Relaxed crystal structures

ZnSnPo2 (P3m1), relaxed in r2SCAN+rVV10:
{"group": "P3m1", "cell": {"a": 4.487, "c": 7.701}, "sites": [["Sn", "1a", 0, 0, 0], ["Po", "1b", "1/3", "2/3", 0.3118], ["Zn", "1c", "2/3", "1/3", 0.4303], ["Po", "1c", "2/3", "1/3", 0.7886]]}

Na2ZnPb (Cmcm), relaxed in r2SCAN+rVV10:
{"group": "Cmcm", "cell": {"a": 9.576, "b": 7.874, "c": 5.615}, "sites": [["Na", "8g", 0.1787, 0.6496, 0.25], ["Zn", "4a", 0, 0, 0], ["Pb", "4c", 0, 0.2887, 0.25]]}

BaZnPo2 (I4/mcm), relaxed in r2SCAN+rVV10:
{"group": "I4/mcm", "cell": {"a": 8.364, "c": 7.641}, "sites": [["Ba", "4a", 0, 0, 0.25], ["Zn", "4b", 0, 0.5, 0.25], ["Po", "8h", 0.1735, 0.6735, 0]]}

Li2ZnSn (F-43m), relaxed in r2SCAN+rVV10:
{"group": "F-43m", "cell": {"a": 6.436}, "sites": [["Sn", "4a", 0, 0, 0], ["Zn", "4c", 0.25, 0.25, 0.25], ["Li", "4b", 0.5, 0.5, 0.5], ["Li", "4d", 0.75, 0.75, 0.75]]}
